Relaxed structures: In0.3125Al0.6875P/Al0.5Ga0.5As0.75P0.25 on Al0.375Ga0.625P(001)

Each layer is strained to the substrate's lattice, and an alloy is one quasirandom cell.

Bulk In0.3125Al0.6875P, strained in its (001) plane (11 Al, 5 In and 16 P atoms), relaxed in r2SCAN+rVV10:
32
Lattice="7.7018 0 0 0 7.7018 0 0 0 11.4723" pbc="T T T"
In 0.01 3.885 0.718
Al 3.843 3.884 0.716
In 0.015 7.665 0.716
In 3.84 7.67 0.716
P 2.023 3.851 2.244
P 5.678 3.962 2.166
P 1.926 0.004 2.341
P 5.78 7.598 2.263
Al 1.939 1.947 3.669
In 5.764 1.952 3.663
Al 1.94 5.759 3.66
Al 5.765 5.755 3.657
P 3.865 5.773 5.042
P 7.69 5.76 5.025
P 0.094 1.934 5.137
P 3.755 1.929 5.155
Al 3.856 3.882 6.453
Al 7.695 3.879 6.454
Al 3.856 7.67 6.451
Al 7.695 7.668 6.453
P 5.772 3.85 7.844
P 1.928 3.962 7.773
P 1.936 7.593 7.791
P 5.762 0 7.862
In 1.948 1.938 9.24
Al 1.945 5.764 9.244
Al 5.756 5.763 9.243
Al 5.753 1.938 9.25
P 0.011 5.776 10.549
P 3.837 5.678 10.646
P 7.606 1.922 10.66
P 3.946 2.023 10.758

Bulk Al0.5Ga0.5As0.75P0.25, strained in its (001) plane (8 Al, 12 As, 8 Ga and 4 P atoms), relaxed in r2SCAN+rVV10:
32
Lattice="7.7018 0 0 0 7.7018 0 0 0 11.5049" pbc="T T T"
Ga 3.864 3.855 0.709
Al 7.695 3.896 0.661
Al 7.651 7.659 0.711
Al 3.903 7.701 0.757
As 1.914 3.853 2.142
As 5.792 3.855 2.148
As 1.915 7.696 2.147
P 5.788 7.696 2.157
Al 1.921 1.925 3.607
Ga 5.783 1.888 3.561
Ga 1.927 5.772 3.616
Ga 5.776 5.813 3.562
As 3.87 1.92 5.048
As 7.686 1.917 5.048
As 3.873 5.782 5.043
As 7.68 5.787 5.043
Al 7.655 -0.001 6.509
Ga 3.905 3.86 6.505
Ga 7.651 3.855 6.494
Ga 3.898 7.694 6.512
As 1.921 3.86 7.915
P 5.784 3.858 7.918
As 1.919 7.693 7.915
P 5.781 7.692 7.923
Al 5.777 1.926 9.275
Ga 5.807 5.772 9.31
Al 1.926 1.92 9.357
Al 1.882 5.782 9.39
As 3.876 1.912 10.777
As 7.677 1.915 10.775
As 3.868 5.791 10.775
P 7.673 5.789 10.767

A superlattice of the two layers (27 Al, 19 As, 12 Ga, 9 In and 29 P atoms), relaxed in r2SCAN:
96
Lattice="7.7018 0 0 0 7.7018 0 0 0 34.4678" pbc="T T T"
In 0.022 3.863 0.771
Al 3.832 3.861 0.775
In 0.04 7.687 0.783
In 3.816 7.695 0.776
P 5.68 3.944 2.199
P 2.023 3.845 2.305
P 5.779 7.613 2.293
P 1.93 0.009 2.421
Al 1.94 1.949 3.732
In 5.765 1.949 3.711
Al 1.942 5.755 3.712
Al 5.764 5.758 3.672
P 3.876 5.771 5.071
P 7.682 5.759 5.051
P 0.092 1.936 5.181
P 3.76 1.93 5.2
Al 3.862 3.886 6.481
Al 7.693 3.884 6.481
Al 3.86 7.667 6.477
Al 7.694 7.665 6.477
P 1.928 3.965 7.788
P 1.936 7.592 7.805
P 5.775 3.851 7.865
P 5.764 7.701 7.881
In 1.948 1.939 9.247
Al 5.756 1.939 9.26
Al 1.945 5.765 9.252
Al 5.759 5.763 9.253
P 0.012 5.775 10.55
P 3.84 5.678 10.642
P 7.606 1.923 10.667
P 3.949 2.025 10.757
In 0.012 3.887 12.189
Al 3.846 3.888 12.179
In 0.011 7.662 12.184
In 3.85 7.668 12.173
P 5.676 3.976 13.627
P 2.03 3.856 13.699
P 5.778 7.587 13.731
P 1.934 0.004 13.785
Al 1.947 1.942 15.102
In 5.76 1.957 15.098
Al 1.946 5.767 15.102
Al 5.758 5.752 15.133
P 0.1 1.934 16.548
P 0.006 5.766 16.468
P 3.846 5.783 16.507
P 3.755 1.922 16.585
Al 0.027 3.869 17.861
Ga 3.823 3.871 17.881
Al 3.868 7.686 17.908
Al 7.686 7.684 17.872
P 5.784 0 19.272
As 5.781 3.849 19.282
As 1.918 7.688 19.335
As 1.917 3.863 19.355
Ga 5.771 1.882 20.692
Ga 5.776 5.818 20.682
Al 1.928 1.919 20.778
Ga 1.924 5.78 20.802
As 3.876 1.917 22.202
As 7.673 1.915 22.181
As 3.888 5.784 22.189
As 7.662 5.789 22.187
Al 7.649 0.002 23.641
Ga 3.909 3.861 23.647
Ga 7.644 3.852 23.622
Ga 3.903 7.691 23.657
As 1.913 3.861 25.042
As 1.915 7.691 25.04
P 5.788 3.858 25.051
P 5.785 7.692 25.054
Al 5.782 1.924 26.392
Ga 5.812 5.773 26.428
Al 1.92 1.917 26.475
Al 1.875 5.784 26.512
As 3.879 1.909 27.873
As 7.672 1.905 27.894
As 3.87 5.791 27.876
P 7.669 5.796 27.89
Al 3.909 0 29.349
Ga 3.871 3.85 29.299
Al 7.684 3.893 29.263
Al 7.641 7.659 29.346
As 1.936 -0.001 30.736
As 1.917 3.841 30.704
As 5.786 3.857 30.751
P 5.763 7.696 30.785
Al 1.943 1.934 32.183
Ga 5.759 1.898 32.177
Ga 1.952 5.756 32.161
Ga 5.747 5.804 32.182
As 0.006 1.917 33.58
As 0.014 5.782 33.553
As 3.845 2.019 33.667
As 3.833 5.686 33.656
